Relaxed point defects in AlCaPrO4 (Cmcm)

Each is one defect in a periodic cell, named by the atoms that it adds and removes. Nearby atoms may have rearranged, and its site needn't be the most stable one. Unless it was free, the lattice is the bulk crystal's, which may come from another functional.

One interstitial Al atom (Al13Ca12O48Pr12, charge +3), loosely relaxed in r2SCAN:
85
Lattice="0 0 -10.4587 7.8362 6.0915 -5.2294 7.8362 -6.0915 -5.2294" pbc="T T T"
Ca 13.281 -1.515 -17.275
Pr 10.231 1.502 -17.175
Al 10.475 -3.165 -16.963
O 10.801 -0.877 -16.761
O 12.945 0.956 -16.766
O 9.124 -3.038 -15.659
Al 11.94 0.003 -15.689
O 9.123 3.037 -15.718
O 12.943 -0.952 -14.612
O 10.8 0.882 -14.616
O 7.825 -5.068 -14.406
Ca 7.774 1.304 -14.425
Al 10.476 3.157 -14.415
Pr 7.854 4.755 -14.41
Al 7.765 -3.116 -14.34
O 7.805 -1.074 -14.296
Pr 10.232 -1.502 -14.204
Ca 13.284 1.514 -14.101
O 11.715 -3.038 -13.072
O 9.183 2.878 -13.145
O 3.947 3.033 -13.055
O 6.579 2.964 -13.141
O 6.459 -3.19 -13.032
O 9.064 -3.131 -12.997
O 7.843 5.029 -11.851
Ca 2.583 -1.253 -11.802
O 5.26 -1.044 -11.795
O 2.561 1.034 -11.807
O 13.075 1.058 -11.767
Pr 5.241 1.293 -11.776
Al 7.874 2.935 -11.807
Pr 7.818 -4.769 -11.699
Al 10.434 -3.15 -11.716
Al 5.187 -3.019 -11.729
Ca 7.812 -1.292 -11.707
Ca 13.03 -1.306 -11.709
O 10.412 -1.05 -11.735
O 7.824 1.025 -11.729
Pr 10.482 1.331 -11.748
O 3.877 -2.93 -10.495
O 6.511 3.049 -10.509
O 9.152 3.076 -10.515
O 9.153 -3.075 -10.404
O 6.511 -3.05 -10.409
O 3.877 2.93 -10.425
Pr 10.48 -1.331 -9.17
O 13.073 -1.059 -9.151
O 7.824 -1.025 -9.187
O 10.412 1.049 -9.185
Ca 7.813 1.29 -9.211
Ca 13.03 1.306 -9.211
Al 5.187 3.014 -9.189
Al 10.434 3.151 -9.203
Pr 7.818 4.77 -9.219
O 7.845 -5.029 -9.066
Al 7.874 -2.935 -9.111
Pr 5.24 -1.296 -9.145
O 2.56 -1.037 -9.11
O 5.26 1.043 -9.125
Ca 2.581 1.251 -9.115
O 3.947 -3.034 -7.864
O 9.064 3.132 -7.923
O 6.458 3.19 -7.886
O 6.58 -2.964 -7.777
O 9.183 -2.879 -7.773
O 11.715 3.037 -7.847
Ca 2.611 -1.282 -6.557
O 7.805 1.075 -6.623
Pr 5.218 1.333 -6.563
Al 7.764 3.117 -6.579
Pr 7.853 -4.756 -6.507
Al 5.221 -2.996 -6.5
Ca 7.775 -1.304 -6.494
O 5.229 -1.026 -6.52
O 2.598 1.031 -6.519
O 7.824 5.068 -6.512
O 6.505 3.034 -5.267
O 3.911 -3.037 -5.236
O 6.505 -3.035 -5.192
O 3.911 3.037 -5.225
Al 5.221 2.996 -3.96
Pr 5.217 -1.335 -3.896
O 2.598 -1.031 -3.942
O 5.23 1.025 -3.94
Ca 2.611 1.281 -3.905

O in place of one Ca atom (Al12Ca11O49Pr12, charge -2), loosely relaxed in r2SCAN:
84
Lattice="0 0 -10.4587 7.8362 6.0915 -5.2294 7.8362 -6.0915 -5.2294" pbc="T T T"
O 11.75 -2.975 -18.298
Al 10.453 -3.099 -17
Ca 13.067 -1.283 -17.004
O 10.394 -1.008 -16.966
O 13.069 1.075 -17.034
Pr 10.404 1.369 -16.982
O 9.153 -3.162 -15.702
O 11.745 -3.031 -15.694
O 9.18 3.098 -15.728
O 7.867 -1.243 -14.8
Al 7.84 -3.172 -14.407
Pr 10.386 -1.268 -14.391
O 13.028 -1.012 -14.408
O 10.627 1.069 -14.383
Ca 13.033 1.31 -14.373
Al 10.435 3.047 -14.384
Pr 7.838 4.665 -14.374
O 7.858 -5.095 -14.317
O 7.672 -0.278 -13.687
O 6.559 -2.991 -13.082
O 9.131 -2.987 -13.094
O 11.744 -3.001 -13.083
O 6.5 3.1 -13.039
O 9.177 3.104 -13.032
Pr 7.837 -4.742 -11.777
Al 5.231 -3.048 -11.78
Al 10.443 -3.046 -11.782
Ca 2.63 -1.281 -11.767
Ca 13.052 -1.282 -11.767
O 2.647 1.044 -11.826
O 13.013 1.04 -11.841
Pr 5.292 1.351 -11.808
Pr 10.388 1.357 -11.806
Al 7.836 2.999 -11.767
O 5.221 -1.01 -11.726
O 10.425 -1.005 -11.747
O 7.839 5.105 -11.747
Ca 7.842 -1.239 -11.642
O 7.825 1.105 -11.493
O 3.93 -3.022 -10.47
O 6.53 -3.034 -10.459
O 9.14 -3.038 -10.466
O 11.739 -2.997 -10.474
O 6.513 3.124 -10.454
O 9.152 3.113 -10.446
Al 7.837 -3.016 -9.156
Pr 5.199 -1.319 -9.152
Pr 10.477 -1.318 -9.151
O 2.637 -1.015 -9.176
O 13.047 -1.013 -9.171
Al 5.209 3.126 -9.159
Al 10.473 3.145 -9.159
Pr 7.84 4.768 -9.153
O 7.831 -5.039 -9.149
O 7.841 -1.046 -9.148
O 5.21 1.058 -9.141
O 10.463 1.054 -9.134
Ca 2.649 1.305 -9.144
Ca 7.84 1.342 -9.143
Ca 13.014 1.314 -9.138
O 9.147 -3.034 -7.854
O 6.523 3.107 -7.858
O 9.159 3.111 -7.853
O 3.93 -2.975 -7.845
O 6.535 -3.03 -7.844
Ca 7.842 -1.233 -6.68
O 7.84 1.083 -6.731
Pr 7.836 -4.764 -6.575
O 2.611 1.076 -6.574
Al 5.221 -3.096 -6.535
Ca 2.613 -1.282 -6.535
O 5.295 -1.009 -6.495
Pr 5.265 1.371 -6.519
Al 7.838 3 -6.526
O 7.831 5.091 -6.539
O 6.492 3.095 -5.273
O 6.508 -3.198 -5.228
O 3.917 -3.034 -5.246
O 2.63 -1.008 -3.953
Pr 5.345 -1.242 -3.917
O 5.015 1.083 -3.942
Ca 2.635 1.31 -3.922
Al 5.237 3.046 -3.928
O 3.94 -2.995 -2.629

O in place of one Ca atom (Al12Ca11O49Pr12, charge -4), loosely relaxed in r2SCAN:
84
Lattice="0 0 -10.4587 7.8362 6.0915 -5.2294 7.8362 -6.0915 -5.2294" pbc="T T T"
O 11.784 -2.917 -18.264
Al 10.501 -3.056 -16.976
O 13.044 1.047 -16.968
Pr 10.467 1.366 -16.957
Ca 13.1 -1.27 -16.948
O 10.44 -0.989 -16.929
O 9.206 -3.065 -15.662
O 11.806 -2.99 -15.665
O 9.222 3.081 -15.715
O 7.806 -1.101 -14.477
O 7.911 -5.076 -14.378
Al 7.849 -2.974 -14.388
Pr 10.428 -1.255 -14.361
O 13.07 -0.993 -14.38
O 10.661 1.086 -14.352
Ca 13.08 1.31 -14.379
Al 10.481 3.063 -14.361
Pr 7.88 4.684 -14.379
O 6.54 -3.111 -13.096
O 11.767 -2.969 -13.065
O 9.117 -2.841 -13.058
O 3.943 -3.029 -13.037
O 9.213 3.109 -13.024
O 6.546 3.239 -12.965
Pr 7.886 -4.738 -11.806
Al 5.268 -3.063 -11.778
Al 10.456 -3.083 -11.795
Ca 7.866 -1.225 -11.772
O 5.329 -1.01 -11.764
Ca 2.631 -1.276 -11.705
Ca 13.083 -1.307 -11.705
O 10.49 -0.973 -11.711
O 2.688 1.088 -11.731
O 13.023 1.053 -11.731
Pr 5.34 1.384 -11.736
Pr 10.482 1.405 -11.746
Al 7.894 3.05 -11.739
O 7.896 5.11 -11.693
O 7.887 1.102 -11.551
O 6.594 -3.036 -10.492
O 9.199 -3.038 -10.456
O 3.989 -3.005 -10.441
O 6.583 3.097 -10.392
O 9.212 3.128 -10.424
O 7.933 -5.049 -9.188
Al 7.901 -3.057 -9.161
Pr 10.506 -1.343 -9.166
O 7.876 -1.064 -9.17
O 2.658 -1.024 -9.174
O 13.066 -1.006 -9.215
O 10.528 1.037 -9.165
Ca 2.64 1.314 -9.173
Ca 13.065 1.345 -9.182
Pr 5.318 -1.335 -9.14
O 5.255 1.059 -9.089
Ca 7.88 1.314 -9.119
Al 5.255 3.144 -9.106
Al 10.482 3.165 -9.092
Pr 7.894 4.778 -9.081
O 6.572 -3.221 -7.908
O 3.967 -2.967 -7.821
O 9.177 -3.016 -7.814
O 9.138 2.934 -7.825
O 6.551 3.152 -7.808
O 2.386 1.156 -6.877
O 5.641 -1.128 -6.781
O 7.827 1.041 -6.673
Al 5.299 -3.03 -6.551
Ca 2.618 -1.195 -6.575
Pr 7.903 -4.741 -6.524
Ca 7.919 -1.241 -6.491
Pr 5.278 1.253 -6.509
Al 7.849 2.919 -6.489
O 7.888 5.11 -6.49
O 6.585 -3.126 -5.256
O 3.943 -0.033 -5.29
O 3.972 -2.934 -5.201
O 3.935 2.982 -5.217
O 6.536 3.079 -5.226
Pr 5.31 -1.163 -3.93
Ca 2.751 1.214 -3.891
Al 5.303 3.034 -3.867
O 5.303 1.182 -3.568
O 2.415 -1.073 -3.547

O in place of one Ca atom (Al12Ca11O49Pr12, charge -1, atomic moments summing to 0.9 μB), loosely relaxed in r2SCAN:
84
Lattice="0 0 -10.4587 7.8362 6.0915 -5.2294 7.8362 -6.0915 -5.2294" pbc="T T T"
O 13.106 1.076 -17.051
Al 10.452 -3.069 -16.997
Ca 13.09 -1.288 -17.022
O 10.448 -1.016 -16.982
Pr 10.414 1.358 -16.973
O 9.136 -3.03 -15.684
O 9.182 3.092 -15.729
O 7.977 -1.049 -14.647
O 7.832 -5.066 -14.356
Al 7.837 -3.159 -14.387
Pr 10.546 -1.303 -14.396
O 13.053 -1.031 -14.407
O 10.647 1.047 -14.373
Ca 13.061 1.32 -14.376
Al 10.437 3.03 -14.383
Pr 7.84 4.671 -14.386
O 7.436 -0.071 -13.838
O 9.131 -2.979 -13.095
O 11.761 -3.028 -13.08
O 6.558 -2.934 -13.086
O 6.496 3.095 -13.04
O 9.185 3.104 -13.034
Pr 7.836 -4.751 -11.764
Al 5.227 -3.056 -11.776
Al 10.445 -3.053 -11.783
Ca 13.09 -1.288 -11.751
O 10.435 -1.011 -11.783
O 2.594 1.065 -11.771
O 13.08 1.062 -11.777
Pr 5.258 1.358 -11.808
Pr 10.417 1.354 -11.804
Al 7.841 2.988 -11.784
O 7.837 5.093 -11.755
Ca 2.599 -1.289 -11.741
Ca 7.822 -1.26 -11.657
O 5.191 -1.013 -11.734
O 7.854 1.064 -11.541
O 3.932 -3.037 -10.464
O 6.532 -3.032 -10.463
O 9.14 -3.033 -10.467
O 11.742 -3.004 -10.475
O 3.925 3.047 -10.466
O 11.753 3.043 -10.465
O 6.533 3.074 -10.459
O 9.147 3.088 -10.454
O 7.84 -5.041 -9.151
Al 7.837 -3.004 -9.156
Pr 5.189 -1.329 -9.156
Pr 10.48 -1.324 -9.159
O 2.631 -1.021 -9.168
O 7.836 -1.047 -9.162
O 13.049 -1.02 -9.164
Ca 2.644 1.299 -9.151
Ca 13.031 1.299 -9.153
Al 5.238 3.068 -9.158
Al 10.447 3.079 -9.155
O 5.215 1.047 -9.145
O 10.461 1.049 -9.143
Ca 7.842 1.316 -9.143
Pr 7.837 4.751 -9.149
O 6.532 3.086 -7.852
O 3.932 -2.997 -7.84
O 6.534 -3.025 -7.846
O 9.144 -3.023 -7.85
O 11.746 -3.001 -7.847
O 9.152 3.09 -7.849
Ca 7.849 -1.257 -6.654
O 7.843 1.053 -6.738
Pr 7.837 -4.754 -6.562
Ca 2.598 -1.289 -6.552
O 2.588 1.073 -6.578
Al 5.228 -3.067 -6.532
O 5.253 -1.012 -6.507
Pr 5.258 1.356 -6.513
Al 7.84 2.965 -6.524
O 7.839 5.097 -6.538
O 6.494 3.093 -5.275
O 6.537 -3.042 -5.219
Pr 5.152 -1.293 -3.926
O 2.64 -1.027 -3.933
O 5.001 1.068 -3.935
Ca 2.611 1.321 -3.925
Al 5.238 3.046 -3.93
O 3.925 -3.029 -2.622

O in place of one Ca atom (Al12Ca11O49Pr12, charge -3, atomic moments summing to 0.9 μB), loosely relaxed in r2SCAN:
84
Lattice="0 0 -10.4587 7.8362 6.0915 -5.2294 7.8362 -6.0915 -5.2294" pbc="T T T"
O 11.779 -2.905 -18.262
Al 10.496 -3.06 -16.973
Ca 13.103 -1.269 -16.953
O 13.035 1.055 -16.982
Pr 10.46 1.378 -16.962
O 10.422 -0.984 -16.918
O 9.202 -3.076 -15.665
O 11.796 -2.999 -15.662
O 9.226 3.097 -15.716
O 7.819 -1.121 -14.457
Al 7.865 -3.009 -14.377
Pr 10.428 -1.258 -14.359
O 13.069 -0.993 -14.391
Ca 13.086 1.314 -14.356
Al 10.476 3.057 -14.361
Pr 7.867 4.687 -14.377
O 7.919 -5.073 -14.35
O 10.664 1.087 -14.34
O 6.552 -3.099 -13.07
O 11.781 -2.984 -13.052
O 9.141 -2.885 -13.056
O 3.95 -2.993 -13.036
O 9.196 3.095 -13.035
O 6.532 3.197 -12.983
Pr 7.876 -4.732 -11.78
Al 5.263 -3.073 -11.759
Al 10.46 -3.078 -11.776
Ca 7.879 -1.237 -11.753
O 2.69 1.083 -11.758
O 13.047 1.057 -11.777
Pr 10.473 1.392 -11.754
Al 7.875 3.009 -11.753
Ca 2.631 -1.269 -11.739
Ca 13.082 -1.281 -11.712
O 5.335 -1.004 -11.743
O 10.496 -0.987 -11.705
Pr 5.314 1.383 -11.743
O 7.871 5.106 -11.71
O 7.885 1.085 -11.56
O 6.579 -3.038 -10.465
O 3.982 -2.998 -10.434
O 9.188 -3.02 -10.442
O 6.575 3.091 -10.408
O 9.206 3.118 -10.44
O 7.899 -5.035 -9.153
Pr 10.503 -1.328 -9.153
O 7.872 -1.051 -9.158
O 2.651 -1.014 -9.159
O 13.067 -1.01 -9.221
Ca 13.068 1.336 -9.151
Al 7.889 -3.022 -9.144
Pr 5.289 -1.327 -9.143
O 10.509 1.047 -9.133
O 5.265 1.065 -9.08
Ca 2.634 1.318 -9.133
Ca 7.897 1.323 -9.129
Al 5.253 3.159 -9.12
Al 10.496 3.167 -9.116
Pr 7.892 4.784 -9.111
O 6.569 -3.125 -7.869
O 3.959 -2.951 -7.805
O 9.183 -3.02 -7.818
O 9.162 3.015 -7.834
O 6.562 3.169 -7.823
O 2.401 1.139 -6.757
O 5.61 -1.099 -6.687
O 7.843 1.076 -6.698
Ca 2.517 -1.239 -6.622
Pr 7.897 -4.738 -6.53
Al 5.283 -3.064 -6.523
Ca 7.936 -1.236 -6.476
Pr 5.347 1.34 -6.545
Al 7.873 2.98 -6.502
O 7.89 5.105 -6.493
O 4.094 -0.243 -5.484
O 6.58 -3.142 -5.229
O 3.982 -2.997 -5.189
O 3.935 2.964 -5.213
O 6.534 3.081 -5.239
Pr 5.369 -1.211 -3.868
Ca 2.741 1.248 -3.917
Al 5.288 3.03 -3.875
O 2.477 -1.025 -3.676
O 5.197 1.146 -3.619

O in place of one Pr atom (Al12Ca12O49Pr11, charge -1), loosely relaxed in r2SCAN:
84
Lattice="0 0 -10.4587 7.8362 6.0915 -5.2294 7.8362 -6.0915 -5.2294" pbc="T T T"
O 15.061 0.166 -19.289
Ca 13.106 -1.291 -17.069
Al 10.458 -3.099 -16.998
O 10.442 -1.069 -17.009
O 13.031 1.021 -16.965
Pr 10.411 1.314 -16.971
O 9.146 -3.026 -15.693
O 9.189 3.035 -15.724
O 11.757 3.018 -15.688
O 8.167 -4.943 -14.472
Al 7.842 -2.918 -14.388
Pr 10.487 -1.352 -14.385
O 13.047 -1.069 -14.385
O 7.798 -1.04 -14.384
O 10.441 0.966 -14.389
Ca 13.012 1.268 -14.397
Ca 7.84 1.407 -14.384
Al 10.404 3.215 -14.383
O 6.536 -3.139 -13.101
O 9.136 -3.009 -13.074
O 11.763 2.997 -13.081
O 6.48 3.03 -13.042
O 9.191 3.032 -13.043
Pr 7.832 -4.84 -11.785
Al 5.222 -3.114 -11.773
Al 10.453 -3.105 -11.778
Ca 7.83 -1.304 -11.765
O 5.268 -1.079 -11.795
O 10.46 -1.065 -11.771
O 7.844 1.016 -11.792
O 13.073 1.019 -11.76
Pr 5.272 1.311 -11.8
Pr 10.412 1.316 -11.801
Al 7.838 3.12 -11.825
Ca 2.577 -1.295 -11.716
Ca 13.099 -1.29 -11.706
O 2.605 1.024 -11.749
O 7.845 5.032 -11.566
O 6.54 -3.084 -10.477
O 9.144 -3.071 -10.47
O 3.94 3.014 -10.473
O 6.544 3.01 -10.462
O 9.139 3.012 -10.461
O 11.75 3.016 -10.465
O 7.842 -5.057 -9.169
Al 7.839 -3.078 -9.164
Pr 5.253 -1.357 -9.151
Pr 10.407 -1.354 -9.155
O 7.839 -1.071 -9.153
O 12.779 -1.059 -9.167
O 5.267 1.015 -9.161
O 10.418 1.022 -9.154
Ca 2.731 1.226 -9.169
Al 5.244 3.063 -9.158
Al 10.44 3.062 -9.155
Pr 7.843 4.748 -9.152
O 2.868 -1.031 -9.149
Ca 12.956 1.234 -9.139
Ca 7.84 1.294 -9.149
O 3.93 3.006 -7.852
O 6.538 -3.089 -7.847
O 9.138 -3.096 -7.844
O 6.541 3.019 -7.846
O 9.141 3.023 -7.843
O 11.748 3.016 -7.846
O 7.844 5.056 -6.729
Pr 7.848 -4.822 -6.551
Ca 2.576 -1.294 -6.598
O 2.577 1.023 -6.578
Al 5.228 -3.119 -6.536
Ca 7.836 -1.305 -6.546
O 5.258 -1.077 -6.529
O 7.836 1.015 -6.517
Pr 5.28 1.312 -6.529
Al 7.839 3.14 -6.483
O 6.485 3.031 -5.267
O 6.543 -3.11 -5.222
O 3.913 2.975 -5.237
Pr 5.213 -1.352 -3.926
O 2.632 -1.063 -3.931
O 5.231 0.977 -3.931
Ca 2.653 1.27 -3.935
Al 5.264 3.172 -3.93
O 3.908 2.988 -2.631

O in place of one Pr atom (Al12Ca12O49Pr11, charge -3), loosely relaxed in r2SCAN:
84
Lattice="0 0 -10.4587 7.8362 6.0915 -5.2294 7.8362 -6.0915 -5.2294" pbc="T T T"
O 14.98 0.294 -19.447
Ca 13.096 -1.302 -17.109
Al 10.454 -3.098 -16.993
O 10.487 -1.054 -17.034
O 13.031 1.012 -16.988
Pr 10.416 1.329 -16.988
O 9.163 -2.923 -15.698
O 9.192 3.007 -15.726
O 11.771 3.007 -15.688
O 8.261 -4.826 -14.426
Al 7.862 -2.892 -14.388
Pr 10.511 -1.346 -14.382
O 13.048 -1.062 -14.383
O 7.754 -1.005 -14.401
O 10.458 0.98 -14.385
Ca 13.033 1.278 -14.4
Ca 7.831 1.446 -14.382
Al 10.408 3.176 -14.382
O 6.534 -3.106 -13.107
O 9.143 -2.886 -13.053
O 11.772 2.99 -13.081
O 6.478 3.003 -13.037
O 9.193 3.012 -13.039
Pr 7.827 -4.881 -11.929
Al 5.229 -3.126 -11.778
Al 10.446 -3.1 -11.776
O 5.263 -1.075 -11.782
O 7.846 0.994 -11.773
O 13.06 1.012 -11.752
Pr 5.277 1.325 -11.782
Pr 10.414 1.329 -11.78
Al 7.84 3.133 -11.823
Ca 2.569 -1.315 -11.693
Ca 7.826 -1.334 -11.745
Ca 13.093 -1.301 -11.661
O 10.512 -1.048 -11.724
O 2.578 1.017 -11.693
O 7.856 5.026 -11.57
O 6.546 -3.113 -10.486
O 9.147 -3.095 -10.464
O 3.943 3.019 -10.469
O 6.545 3.007 -10.457
O 9.143 3.012 -10.458
O 11.748 3.02 -10.465
Al 7.84 -3.133 -9.163
Pr 5.267 -1.383 -9.156
Pr 10.411 -1.372 -9.152
O 2.866 -1.05 -9.15
O 7.825 -1.081 -9.156
O 5.261 1.005 -9.152
Ca 2.754 1.217 -9.159
Ca 12.932 1.229 -9.16
Ca 7.843 1.311 -9.151
Al 5.25 3.072 -9.156
Al 10.435 3.069 -9.154
Pr 7.84 4.747 -9.156
O 7.844 -5.077 -9.145
O 12.752 -1.09 -9.146
O 10.405 1.019 -9.148
O 3.932 3.01 -7.851
O 6.536 -3.108 -7.845
O 9.131 -3.106 -7.831
O 6.539 3.023 -7.845
O 9.141 3.029 -7.845
O 11.745 3.025 -7.844
O 7.853 5.044 -6.713
Ca 2.57 -1.316 -6.608
Ca 7.83 -1.327 -6.565
O 2.559 1.019 -6.633
O 7.839 0.997 -6.55
Al 5.23 -3.127 -6.537
O 5.251 -1.074 -6.536
Pr 5.281 1.326 -6.532
Al 7.839 3.14 -6.481
Pr 7.837 -4.841 -6.441
O 6.48 3.003 -5.267
O 6.546 -3.097 -5.227
O 3.902 2.938 -5.235
Pr 5.222 -1.364 -3.929
O 2.626 -1.054 -3.933
O 5.22 0.968 -3.924
Ca 2.633 1.284 -3.929
Al 5.253 3.145 -3.925
O 3.895 2.941 -2.625

O in place of one Pr atom (Al12Ca12O49Pr11, charge -5), loosely relaxed in r2SCAN:
84
Lattice="0 0 -10.4587 7.8362 6.0915 -5.2294 7.8362 -6.0915 -5.2294" pbc="T T T"
O 11.739 3.014 -18.283
Al 10.429 -3.172 -16.987
Ca 13.073 -1.305 -16.96
O 10.458 -1.054 -16.958
O 13.104 1.035 -16.969
Pr 10.418 1.324 -16.977
O 9.215 2.996 -15.751
O 9.175 -3.022 -15.656
O 11.78 2.994 -15.663
Pr 10.462 -1.363 -14.395
O 7.796 -1.058 -14.447
O 13.044 -1.074 -14.421
O 10.438 0.945 -14.391
Ca 13.026 1.287 -14.416
Ca 7.82 1.435 -14.401
Al 10.375 3.288 -14.4
Al 7.866 -3.014 -14.344
O 8.073 -4.851 -14.157
O 6.528 -3.014 -13.051
O 9.146 3.045 -13.089
O 9.155 -2.86 -12.992
O 6.458 3.004 -13.012
O 12.769 1.106 -12.144
Pr 7.875 -4.813 -11.834
Al 5.233 -3.105 -11.757
Ca 13.027 -1.215 -11.8
O 7.816 0.988 -11.799
Pr 5.259 1.321 -11.795
Pr 10.416 1.338 -11.844
Al 7.832 3.143 -11.841
Al 10.469 -3.039 -11.735
Ca 2.639 -1.302 -11.744
Ca 7.824 -1.322 -11.72
O 5.223 -1.062 -11.741
O 10.484 -1.035 -11.692
O 2.603 1.001 -11.68
O 7.847 5.053 -11.616
O 6.558 -3.063 -10.46
O 14.28 -0.139 -10.468
O 3.946 3.006 -10.469
O 9.156 3.025 -10.503
O 11.753 2.999 -10.478
O 9.164 -3.098 -10.418
O 6.56 3.006 -10.44
O 2.814 -0.975 -9.27
O 7.82 -1.04 -9.166
O 10.42 1.005 -9.201
Ca 7.835 1.298 -9.152
Al 10.46 2.97 -9.172
Pr 7.89 4.735 -9.161
O 7.835 -5.074 -9.145
Al 7.834 -3.136 -9.108
Pr 10.401 -1.351 -9.094
Pr 5.258 -1.332 -9.138
O 5.298 1.044 -9.118
Ca 13.224 1.087 -9.084
Ca 2.579 1.255 -9.128
Al 5.244 3.046 -9.14
O 12.653 -1.084 -8.739
O 6.503 -3.048 -7.854
O 3.851 -2.874 -7.852
O 9.134 2.866 -7.908
O 9.122 -3.041 -7.811
O 3.911 3.017 -7.848
O 6.53 3.086 -7.812
O 8.205 4.963 -6.884
Al 5.191 -3.15 -6.583
Ca 7.807 -1.379 -6.503
Ca 2.577 -1.302 -6.548
O 5.258 -1.031 -6.494
O 2.613 1.048 -6.53
O 7.813 0.971 -6.508
Pr 5.297 1.359 -6.479
Al 7.867 3.174 -6.488
Pr 7.808 -5.015 -6.301
O 6.507 -3.141 -5.229
O 6.515 3.032 -5.226
O 3.949 3.062 -5.21
Pr 5.235 -1.415 -3.954
O 2.635 -1.085 -3.959
O 5.228 0.898 -3.947
Ca 2.643 1.275 -3.917
Al 5.273 3.277 -3.883
O 3.865 2.839 -2.622

O in place of one Pr atom (Al12Ca12O49Pr11, charge -2, atomic moments summing to 0.9 μB), loosely relaxed in r2SCAN:
84
Lattice="0 0 -10.4587 7.8362 6.0915 -5.2294 7.8362 -6.0915 -5.2294" pbc="T T T"
O 15.129 0.045 -19.234
Ca 13.107 -1.306 -17.053
Al 10.456 -3.099 -17.002
O 10.413 -1.069 -16.989
O 13.031 1.019 -16.954
Pr 10.407 1.335 -16.963
O 9.138 -3.079 -15.683
O 9.191 3.029 -15.724
O 11.76 3.037 -15.686
O 8.108 -5.06 -14.516
Al 7.84 -2.912 -14.385
Pr 10.483 -1.36 -14.386
O 13.04 -1.065 -14.382
O 7.807 -1.044 -14.379
O 10.456 0.954 -14.389
Ca 12.989 1.285 -14.395
Ca 7.841 1.459 -14.385
Al 10.394 3.235 -14.383
O 6.539 -3.166 -13.107
O 9.132 -3.061 -13.084
O 11.766 3.009 -13.082
O 6.483 3.025 -13.044
O 9.195 3.023 -13.041
Al 5.221 -3.111 -11.771
Al 10.451 -3.106 -11.776
Ca 7.838 -1.303 -11.772
O 5.285 -1.077 -11.81
O 10.432 -1.065 -11.789
O 2.614 1.022 -11.772
O 7.844 1.014 -11.789
O 13.078 1.017 -11.769
Pr 5.275 1.334 -11.809
Pr 10.411 1.336 -11.802
Al 7.841 3.122 -11.829
Pr 7.834 -4.817 -11.737
Ca 2.57 -1.309 -11.728
Ca 13.101 -1.306 -11.721
O 7.849 5.045 -11.568
O 6.54 -3.073 -10.477
O 9.14 -3.064 -10.469
O 3.929 3.015 -10.469
O 6.539 3.017 -10.464
O 9.144 3.015 -10.461
O 11.758 3.012 -10.462
O 7.84 -5.059 -9.172
Al 7.838 -3.048 -9.163
Pr 5.247 -1.36 -9.15
Pr 10.421 -1.356 -9.159
O 7.838 -1.063 -9.156
O 12.792 -1.033 -9.178
O 5.253 1.017 -9.164
O 10.43 1.019 -9.152
Ca 2.724 1.251 -9.168
Ca 7.841 1.317 -9.15
Al 5.243 3.06 -9.158
Al 10.439 3.058 -9.155
Pr 7.84 4.722 -9.151
O 2.856 -1.012 -9.143
Ca 12.954 1.247 -9.136
O 3.924 3.006 -7.852
O 6.539 -3.075 -7.85
O 9.138 -3.08 -7.848
O 6.538 3.018 -7.848
O 9.143 3.022 -7.845
O 11.755 3.014 -7.848
O 7.843 5.061 -6.725
Pr 7.849 -4.806 -6.606
Ca 2.575 -1.308 -6.587
O 2.584 1.02 -6.556
Al 5.228 -3.117 -6.539
Ca 7.837 -1.305 -6.547
O 5.27 -1.073 -6.519
O 7.839 1.008 -6.519
Pr 5.279 1.33 -6.517
Al 7.839 3.14 -6.48
O 6.483 3.02 -5.272
O 6.549 -3.124 -5.221
O 3.909 2.996 -5.234
Pr 5.206 -1.357 -3.929
O 2.637 -1.062 -3.926
O 5.216 0.965 -3.929
Ca 2.678 1.286 -3.933
Al 5.275 3.199 -3.931
O 3.91 3.014 -2.631

O in place of one Pr atom (Al12Ca12O49Pr11, charge -4, atomic moments summing to 0.9 μB), relaxed in r2SCAN:
84
Lattice="0 0 -10.4587 7.8362 6.0915 -5.2294 7.8362 -6.0915 -5.2294" pbc="T T T"
O 11.747 3.011 -18.277
Al 10.449 -3.155 -16.989
Ca 13.087 -1.318 -16.963
O 10.457 -1.065 -16.968
O 13.097 1.032 -16.958
Pr 10.413 1.327 -16.957
O 9.167 -3.037 -15.672
O 9.209 2.999 -15.731
O 11.775 3.001 -15.663
Al 7.853 -3.044 -14.358
Pr 10.449 -1.372 -14.396
O 7.816 -1.066 -14.415
O 13.038 -1.086 -14.403
O 10.449 0.945 -14.382
Ca 13.034 1.288 -14.43
Ca 7.828 1.435 -14.39
Al 10.39 3.262 -14.386
O 8.019 -4.908 -14.222
O 6.524 -3.034 -13.054
O 9.17 3.029 -13.064
O 9.154 -2.93 -13.015
O 6.48 2.982 -13.015
O 12.856 1.101 -12.131
Ca 12.996 -1.324 -11.883
Pr 7.866 -4.823 -11.842
O 7.842 0.985 -11.785
Pr 5.273 1.315 -11.789
Pr 10.416 1.335 -11.825
Al 7.843 3.136 -11.827
Al 5.232 -3.087 -11.744
Al 10.462 -3.079 -11.742
Ca 2.61 -1.307 -11.731
Ca 7.848 -1.33 -11.744
O 5.233 -1.066 -11.748
O 10.484 -1.048 -11.735
O 2.588 0.998 -11.696
O 7.853 5.044 -11.596
O 13.992 0.099 -10.624
O 6.558 -3.063 -10.458
O 3.944 2.994 -10.468
O 9.164 3.017 -10.482
O 11.77 2.98 -10.459
O 9.162 -3.099 -10.431
O 6.562 3 -10.443
O 2.834 -0.995 -9.212
O 7.842 -1.049 -9.162
O 10.435 1.006 -9.167
Ca 7.849 1.302 -9.151
Al 5.245 3.02 -9.152
Al 10.459 2.999 -9.157
Pr 7.879 4.731 -9.156
O 7.837 -5.069 -9.125
Al 7.844 -3.102 -9.126
Pr 10.424 -1.357 -9.108
Pr 5.258 -1.339 -9.14
O 5.309 1.03 -9.128
Ca 2.556 1.239 -9.137
Ca 13.092 1.179 -8.993
O 12.714 -1.077 -8.751
O 9.138 2.911 -7.879
O 3.914 2.988 -7.852
O 9.138 -3.054 -7.819
O 6.532 -3.032 -7.843
O 3.881 -2.949 -7.845
O 6.535 3.063 -7.82
O 8.12 5.001 -6.809
Al 5.213 -3.102 -6.565
Ca 2.587 -1.311 -6.558
Ca 7.833 -1.357 -6.5
O 5.242 -1.044 -6.502
O 2.605 1.032 -6.527
O 7.811 0.987 -6.489
Pr 5.299 1.345 -6.471
Al 7.861 3.174 -6.475
Pr 7.852 -4.909 -6.407
O 6.525 -3.1 -5.237
O 3.945 3.056 -5.214
O 6.501 3.087 -5.239
O 5.252 0.919 -3.957
Pr 5.241 -1.396 -3.94
O 2.639 -1.085 -3.939
Ca 2.652 1.278 -3.923
Al 5.28 3.261 -3.879
O 3.882 2.852 -2.624
